Relaxed point defects in In2TeS5 (P1)

Each is one defect in a periodic cell, named by the atoms that it adds and removes. Nearby atoms may have rearranged, and its site needn't be the most stable one. Unless it was free, the lattice is the bulk crystal's, which may come from another functional.

One interstitial Ni atom (In12NiS30Te6, charge -1, atomic moments summing to 0.9 μB), loosely relaxed in r2SCAN+rVV10:
49
Lattice="10.0106 5.6549 -0.526 -0.0826 11.6825 -0.2113 -4.9748 -1.1355 11.5164" pbc="T T T"
S 8.682 15.152 -0.312
S 1.998 3.513 -0.075
In -0.144 11.578 -0.06
In 3.388 5.533 -0.022
S 8.661 10.189 1.186
Te 7.946 7.976 1.408
S 2.071 10.258 1.425
S 5.164 4.05 1.467
Te 3.952 13.572 1.522
Te 1.248 8.047 1.579
S 6.016 12.374 1.814
S 3.225 6.828 2.174
S -0.019 1.133 2.385
S 1.482 8.535 4.355
S 4.696 10.008 4.536
S 5.207 14.422 4.542
S -1.761 2.796 4.57
S -1.932 10.268 4.61
S 1.523 4.192 4.795
In 6.025 12.13 4.765
S 5.076 6.018 4.938
In 2.667 6.408 4.91
In -0.513 0.719 5.174
S 1.775 11.995 5.219
S -1.609 6.024 5.335
In 6.22 8.098 5.413
In -0.57 8.174 5.639
In 3.036 14.051 5.581
Te -3.012 10.524 6.877
Te 3.754 10.286 6.99
S 4.84 12.352 7.153
Te 0.696 4.54 7.29
S 1.536 6.745 7.305
S -1.88 1 7.421
S 5.599 8.901 7.729
S -1.169 9.192 7.823
S 2.621 3.338 8.058
S 3.51 10.551 9.681
S 0.22 12.131 9.665
S -3.202 10.674 9.873
S 0.376 4.631 10.003
In 4.715 8.499 10.321
S 3.435 6.341 10.373
In -1.897 8.632 10.546
S -3.16 6.394 10.655
Ni -1.776 12.206 10.71
In 1.435 2.472 10.754
S 0.429 8.106 10.883
In 1.365 10.335 10.975

One interstitial Ni atom (In12NiS30Te6, charge +1, atomic moments summing to 0.9 μB), loosely relaxed in r2SCAN+rVV10:
49
Lattice="10.0106 5.6549 -0.526 -0.0826 11.6825 -0.2113 -4.9748 -1.1355 11.5164" pbc="T T T"
In 6.878 11.432 -0.391
In 3.525 5.744 -0.067
In 0.199 11.636 -0.053
Te 4.391 13.634 1.015
Te 8.001 7.902 1.123
S 8.909 10.085 1.161
S 5.515 4.167 1.569
Te 1.258 8.059 1.561
S 2.25 10.198 1.557
S 6.305 12.419 1.858
S 3.156 6.716 2.249
S -0.067 1.034 2.404
Ni 5.578 4.356 3.734
S 4.317 14.138 3.847
S 7.866 8.241 3.868
S 1.176 8.412 4.274
S 7.599 15.83 4.32
S 4.364 9.92 4.494
In 5.687 12.094 4.548
S 0.999 4.154 4.931
In 2.342 6.278 4.877
In -0.874 0.584 5.125
S 4.728 5.792 5.337
In 5.879 7.971 5.262
S 1.358 11.754 5.332
S -1.983 5.99 5.491
In 2.466 13.888 5.494
In -0.898 8.119 5.583
S 4.622 12.507 6.933
Te 3.74 10.316 6.994
S 1.347 6.786 7.296
Te 0.491 4.61 7.446
S -1.95 1.046 7.518
Te -2.856 10.539 7.487
S 5.684 9.017 7.56
S -0.902 9.219 7.863
S 2.456 3.326 7.972
S 3.886 10.675 9.723
S 0.656 4.913 10.213
S 3.83 6.385 10.187
S -2.681 10.783 10.158
S 0.406 12.357 10.234
In 5.092 8.564 10.303
S -2.946 6.529 10.586
In 1.842 2.792 10.707
In -1.576 8.62 10.735
S 4.108 14.027 10.785
S 0.785 8.182 10.851
S -2.539 2.483 11.112

One interstitial Ni atom (In12NiS30Te6, charge +3, atomic moments summing to 0.9 μB), loosely relaxed in r2SCAN+rVV10:
49
Lattice="10.0106 5.6549 -0.526 -0.0826 11.6825 -0.2113 -4.9748 -1.1355 11.5164" pbc="T T T"
In 6.991 11.601 -0.354
In 3.608 5.92 -0.067
In 0.364 11.757 0.064
Te 7.837 8.074 0.67
S 8.786 10.192 1.16
Te 4.466 13.838 1.186
Te 1.3 8.173 1.55
S 2.307 10.328 1.603
S 5.674 4.27 1.654
S 6.252 12.419 1.963
S 3.237 6.88 2.263
S -0.186 1.367 2.35
S 6.602 6.678 3.338
Ni 5.589 4.713 3.835
S 4.41 14.39 3.925
S 1.125 8.386 4.275
S 7.575 15.563 4.401
S 4.448 9.844 4.542
In 5.728 12.088 4.561
In -0.979 0.377 4.694
In 2.274 6.235 4.766
S 0.843 4.139 4.954
S 1.304 11.765 5.082
In 5.835 7.835 5.442
In 2.362 13.905 5.402
S 4.544 5.66 5.639
S -2.006 5.866 5.657
In -0.791 7.927 5.805
S 4.501 12.561 6.793
Te 3.731 10.322 6.981
S -1.88 1.167 7.164
S 1.337 6.777 7.255
Te 0.458 4.605 7.488
Te -2.738 10.633 7.456
S 5.723 9.128 7.61
S 2.448 3.335 7.919
S -0.765 9.408 7.867
S 3.96 10.898 9.706
S 3.985 6.58 10.064
S -2.578 10.959 10.161
S 0.795 5 10.284
In 5.203 8.842 10.326
S 0.47 12.481 10.364
In 1.985 2.845 10.549
S -2.835 6.684 10.578
S 0.901 8.371 10.578
In -1.502 8.786 10.786
S 4.229 14.177 10.793
S -2.476 2.661 11.215

One interstitial Li atom (In12LiS30Te6, charge +1), loosely relaxed in r2SCAN+rVV10:
49
Lattice="10.0106 5.6549 -0.526 -0.0826 11.6825 -0.2113 -4.9748 -1.1355 11.5164" pbc="T T T"
In 6.947 11.502 -0.261
In 3.637 5.687 -0.069
In 0.171 11.635 -0.064
Te 4.569 13.779 1.114
Te 1.182 7.944 1.233
Te 7.915 7.878 1.169
S 8.935 9.999 1.285
S 5.614 4.249 1.467
S 2.155 10.101 1.47
S 6.467 12.541 1.974
S 3.059 6.709 2.145
S -0.212 0.89 2.456
S 7.697 8.197 3.901
Li 2.01 10.297 3.91
S 4.265 14.063 3.887
S 0.845 8.187 4.054
S 7.496 15.685 4.414
S 4.261 9.951 4.701
In 5.581 12.127 4.674
S 0.861 4.172 4.852
In 2.256 6.282 4.855
In -1.103 0.491 5.105
S 4.571 5.816 5.335
In 5.741 7.91 5.396
In 2.383 2.244 5.555
S 1.117 11.816 5.617
S -2.146 5.933 5.724
In -1.011 8.045 5.684
S 4.555 12.6 7.075
S 1.199 6.802 7.241
Te 3.799 10.397 7.291
Te 0.413 4.59 7.412
S -2.142 0.999 7.52
Te -3.001 10.479 7.474
S 5.76 9.08 7.665
S 2.411 3.34 7.851
S -0.977 9.256 7.922
S 4.06 10.691 9.958
S 0.689 4.933 10.106
S 3.818 6.41 10.234
S -2.717 10.835 10.183
S 0.483 12.283 10.229
S -2.823 6.541 10.423
In 5.169 8.506 10.451
In 1.828 2.771 10.611
In -1.521 8.691 10.586
S 4.124 14.03 10.573
S 0.826 8.264 10.957
S -2.464 2.443 11.116

One interstitial Li atom (In12LiS30Te6, charge -1), loosely relaxed in r2SCAN+rVV10:
49
Lattice="10.0106 5.6549 -0.526 -0.0826 11.6825 -0.2113 -4.9748 -1.1355 11.5164" pbc="T T T"
S 8.857 15.204 -0.53
S 5.518 9.301 -0.301
In 6.742 11.371 -0.243
In 0.067 11.619 -0.18
In 3.444 5.748 -0.02
S 2.141 3.77 0.401
Te 7.755 7.725 0.939
S 8.566 9.914 1.278
Te 4.504 13.754 1.279
S 5.507 4.245 1.466
S 2.177 10.271 1.513
Te 1.383 8.094 1.718
S 6.434 12.532 1.996
S -0.133 1.14 2.273
S 3.408 6.915 2.269
S 6.864 7.085 3.229
Li 5.852 4.858 3.83
S 4.514 14.277 4.041
S 1.431 8.435 4.372
S 4.771 9.997 4.704
In -0.805 0.549 4.815
S 1.157 4.279 4.778
In 5.863 12.3 4.806
S -2.038 9.981 4.874
In 2.633 6.362 5.038
S 1.527 11.716 5.031
In 2.451 13.882 5.383
S -1.802 6.066 5.49
In 6.382 8.149 5.514
S 4.907 6.11 5.839
In -0.506 8.082 5.924
S -1.268 2.121 6.693
Te 3.936 10.368 7.141
S 4.695 12.607 7.127
Te 0.337 4.561 7.205
S 1.414 6.747 7.33
Te -2.904 10.37 7.324
S 2.296 3.259 7.863
S 5.917 9.234 7.873
S -0.8 9.34 8.057
S 3.858 6.381 9.933
S 3.762 10.637 9.887
S 0.429 4.802 10.031
S -2.858 10.767 10.051
In 5.002 8.526 10.377
S 0.272 12.248 10.35
In 1.68 2.714 10.516
In -1.743 8.611 10.549
S -3.056 6.483 10.637

One interstitial Li atom (In12LiS30Te6, atomic moments summing to 0.6 μB), loosely relaxed in r2SCAN+rVV10:
49
Lattice="10.0106 5.6549 -0.526 -0.0826 11.6825 -0.2113 -4.9748 -1.1355 11.5164" pbc="T T T"
In 6.916 11.505 -0.29
In 3.655 5.718 0
In 0.315 11.592 0.099
Te 7.912 7.912 1.144
Te 1.123 7.799 1.21
Te 4.527 13.755 1.15
S 8.902 10.061 1.264
S 5.584 4.228 1.502
S 2.306 10.489 1.467
S 6.434 12.509 1.964
S 3.158 6.862 2.174
S -0.199 1.016 2.516
Li 2.03 10.303 3.835
S 7.669 8.215 3.907
S 4.288 14.028 3.908
S 0.844 8.182 4.031
S 7.501 15.695 4.308
S 4.255 9.893 4.659
In 5.584 12.049 4.654
In 2.25 6.274 4.799
S 0.893 4.128 4.859
In -1.113 0.489 5.068
S 4.537 5.792 5.387
In 5.731 7.868 5.383
In 2.333 13.873 5.385
In -1.04 8.091 5.61
S 1.111 11.782 5.596
S -2.127 5.947 5.711
S 4.521 12.534 7.044
S 1.234 6.775 7.228
Te 3.741 10.332 7.262
Te 0.44 4.582 7.405
S -2.154 0.965 7.477
Te -3.012 10.432 7.458
S 5.71 9.039 7.66
S 2.419 3.305 7.878
S -1.004 9.196 7.879
S 4.001 10.699 9.879
S -2.751 10.817 10.04
S 0.693 4.92 10.127
S 0.459 12.301 10.248
S 3.898 6.386 10.292
S -2.799 6.544 10.452
In 5.155 8.551 10.453
In 1.83 2.777 10.669
S 4.117 14.054 10.705
S 0.832 8.267 10.836
In -1.55 8.73 10.768
S -2.488 2.492 11.193
